Relaxed structures: I4/mmm NbPd3(001) on Pnma PtGe(001)

3 cells of NbPd3(001) on 2 of PtGe(001), with [100] along [010]; the film is strained by −1.5% and −4.7% in the plane and +3.4% along its normal. The learned potential PET-MAD placed the film on the substrate, for up to three pairs of terminations. DFT then relaxed up to 6 Å on each side of the interface, with the rest of the substrate held and the rest of the film rigid, and the same atoms of each slab alone.

The interface (16 Ge, 9 Nb, 27 Pd and 16 Pt atoms), relaxed in r2SCAN+rVV10:
68
Lattice="3.7128 0 0 0 11.5136 0 0 0 38.4" pbc="T T F"
Ge 0.929 4.033 7.658
Ge 0.929 9.79 7.658
Pt 2.782 5.697 8.398
Pt 2.782 11.454 8.398
Pt 2.779 2.88 8.91
Pt 2.779 8.637 8.91
Ge 0.927 1.155 9.506
Ge 0.927 6.912 9.506
Ge 2.784 4.653 10.669
Ge 2.784 10.41 10.669
Pt 0.925 2.902 11.31
Pt 0.925 8.659 11.31
Pt 0.927 0.027 11.966
Pt 0.927 5.784 11.966
Ge 2.785 1.809 12.614
Ge 2.785 7.566 12.614
Ge 0.927 3.996 13.699
Ge 0.927 9.71 13.693
Pt 2.784 11.508 14.248
Pt 2.784 5.78 14.377
Pt 2.783 2.928 14.994
Pt 2.783 8.603 15.018
Ge 0.927 1.127 15.564
Ge 0.927 6.787 15.733
Ge 2.782 10.424 16.661
Ge 2.782 4.655 16.894
Pt 0.926 2.905 17.324
Pt 0.925 8.601 17.359
Pt 0.926 0.037 17.892
Pt 0.925 5.672 18.299
Ge 2.783 1.717 18.537
Ge 2.782 7.578 18.663
Pd 2.781 10.065 19.395
Pd 2.781 5.9 20.424
Nb 0.924 3.958 20.515
Nb 0.925 8.198 20.597
Nb 0.924 0.067 20.668
Pd 2.781 2.095 20.816
Pd 0.924 6.006 22.527
Pd 2.781 4.097 22.593
Pd 2.781 7.927 22.586
Pd 2.781 0.158 22.686
Pd 0.924 9.807 22.681
Pd 0.924 2.136 22.759
Pd 0.924 0.207 24.741
Nb 2.78 2.15 24.73
Pd 0.924 4.098 24.686
Nb 2.78 5.983 24.662
Pd 0.924 7.871 24.69
Nb 2.78 9.786 24.725
Pd 2.78 0.219 26.764
Pd 0.924 2.138 26.755
Pd 2.78 4.057 26.764
Pd 0.924 5.976 26.755
Pd 2.78 7.894 26.764
Pd 0.924 9.814 26.755
Nb 0.923 0.22 28.826
Pd 2.778 2.14 28.822
Nb 0.923 4.057 28.826
Pd 2.778 5.978 28.822
Nb 0.923 7.895 28.826
Pd 2.778 9.815 28.822
Pd 2.78 0.22 30.761
Pd 0.923 2.139 30.768
Pd 2.78 4.058 30.761
Pd 0.923 5.977 30.768
Pd 2.78 7.896 30.761
Pd 0.923 9.815 30.768

The strained slab of I4/mmm NbPd3(001) alone (9 Nb and 27 Pd atoms), relaxed in r2SCAN+rVV10:
36
Lattice="3.7128 0 0 0 11.5136 0 0 0 24" pbc="T T F"
Nb 0.921 0.213 6.918
Pd 2.777 2.133 6.887
Nb 0.921 4.051 6.918
Pd 2.777 5.971 6.887
Nb 0.921 7.889 6.918
Pd 2.777 9.809 6.887
Pd 2.777 0.214 8.934
Pd 2.777 4.052 8.934
Pd 2.777 7.89 8.934
Pd 0.921 2.133 8.964
Pd 0.921 5.971 8.964
Pd 0.921 9.809 8.964
Pd 0.921 0.214 11.028
Nb 2.778 2.133 11.034
Pd 0.921 4.052 11.028
Nb 2.778 5.97 11.034
Pd 0.921 7.89 11.028
Nb 2.778 9.808 11.034
Pd 2.778 0.213 13.08
Pd 0.922 2.132 13.07
Pd 2.778 4.051 13.08
Pd 0.922 5.97 13.07
Pd 2.778 7.889 13.08
Pd 0.922 9.808 13.07
Nb 0.921 0.214 15.142
Pd 2.776 2.134 15.138
Nb 0.921 4.052 15.142
Pd 2.776 5.972 15.138
Nb 0.921 7.89 15.142
Pd 2.776 9.81 15.138
Pd 2.777 0.215 17.076
Pd 0.921 2.134 17.083
Pd 2.777 4.053 17.076
Pd 0.921 5.972 17.083
Pd 2.777 7.89 17.076
Pd 0.921 9.81 17.083

The interface (16 Ge, 9 Nb, 27 Pd and 16 Pt atoms), relaxed in r2SCAN+rVV10:
68
Lattice="3.7128 0 0 0 11.5136 0 0 0 38.4" pbc="T T F"
Ge 0.929 4.033 7.684
Ge 0.929 9.79 7.684
Pt 2.782 5.697 8.423
Pt 2.782 11.454 8.423
Pt 2.779 2.88 8.936
Pt 2.779 8.637 8.936
Ge 0.927 1.155 9.532
Ge 0.927 6.912 9.532
Ge 2.784 4.653 10.695
Ge 2.784 10.41 10.695
Pt 0.925 2.902 11.335
Pt 0.925 8.659 11.335
Pt 0.927 0.027 11.991
Pt 0.927 5.784 11.991
Ge 2.785 1.809 12.64
Ge 2.785 7.566 12.64
Ge 0.927 9.715 13.729
Ge 0.928 3.979 13.778
Pt 2.784 0.063 14.318
Pt 2.784 5.74 14.31
Pt 2.784 8.536 15.002
Pt 2.784 2.955 15.21
Ge 0.928 1.161 15.71
Ge 0.928 6.647 15.725
Ge 2.784 10.389 16.579
Ge 2.785 4.505 17.224
Pt 0.927 8.585 17.253
Pt 0.928 2.754 17.684
Pt 0.927 11.333 17.876
Pt 0.928 5.842 18.082
Ge 2.784 1.247 18.8
Ge 2.784 8.222 18.771
Pd 2.784 10.53 20.341
Pd 0.927 8.587 20.393
Pd 0.927 0.979 20.499
Pd 2.783 2.938 20.503
Pd 2.783 6.569 20.456
Pd 0.927 4.747 20.564
Pd 2.783 8.614 22.393
Nb 0.927 10.516 22.445
Pd 2.783 0.907 22.462
Nb 0.927 2.855 22.529
Pd 2.783 4.765 22.525
Nb 0.927 6.67 22.493
Pd 2.784 6.698 24.542
Pd 0.927 8.609 24.531
Pd 2.784 10.514 24.512
Pd 0.927 0.917 24.559
Pd 2.784 2.837 24.556
Pd 0.927 4.771 24.596
Nb 2.782 0.926 26.586
Pd 0.928 2.846 26.628
Nb 2.782 4.763 26.586
Pd 0.928 6.684 26.628
Nb 2.782 8.601 26.586
Pd 0.928 10.521 26.628
Pd 0.928 0.925 28.672
Pd 2.785 2.844 28.688
Pd 0.928 4.763 28.672
Pd 2.785 6.682 28.688
Pd 0.928 8.601 28.672
Pd 2.785 10.52 28.688
Pd 2.78 0.928 30.716
Nb 0.926 2.844 30.701
Pd 2.78 4.766 30.716
Nb 0.926 6.682 30.701
Pd 2.78 8.604 30.716
Nb 0.926 10.52 30.701

The strained slab of I4/mmm NbPd3(001) alone (9 Nb and 27 Pd atoms), relaxed in r2SCAN+rVV10:
36
Lattice="3.7128 0 0 0 11.5136 0 0 0 24" pbc="T T F"
Pd 0.924 0.906 6.895
Pd 2.781 2.825 6.915
Pd 0.924 4.744 6.895
Pd 2.781 6.663 6.915
Pd 0.924 8.582 6.895
Pd 2.781 10.501 6.915
Pd 2.78 0.906 8.835
Nb 0.924 2.825 8.848
Pd 2.78 4.744 8.835
Nb 0.924 6.662 8.848
Pd 2.78 8.582 8.835
Nb 0.924 10.5 8.848
Pd 0.924 0.906 10.936
Pd 2.781 2.825 10.925
Pd 0.924 4.744 10.936
Pd 2.781 6.663 10.925
Pd 0.924 8.582 10.936
Pd 2.781 10.501 10.925
Nb 2.78 0.905 12.953
Pd 0.925 2.825 12.995
Nb 2.78 4.743 12.953
Pd 0.925 6.663 12.995
Nb 2.78 8.581 12.953
Pd 0.925 10.501 12.995
Pd 0.925 0.905 15.039
Pd 0.925 4.743 15.039
Pd 0.925 8.581 15.039
Pd 2.783 2.824 15.056
Pd 2.783 6.662 15.056
Pd 2.783 10.5 15.056
Pd 2.777 0.908 17.083
Nb 0.924 2.824 17.068
Pd 2.777 4.746 17.083
Nb 0.924 6.662 17.068
Pd 2.777 8.584 17.083
Nb 0.924 10.5 17.068
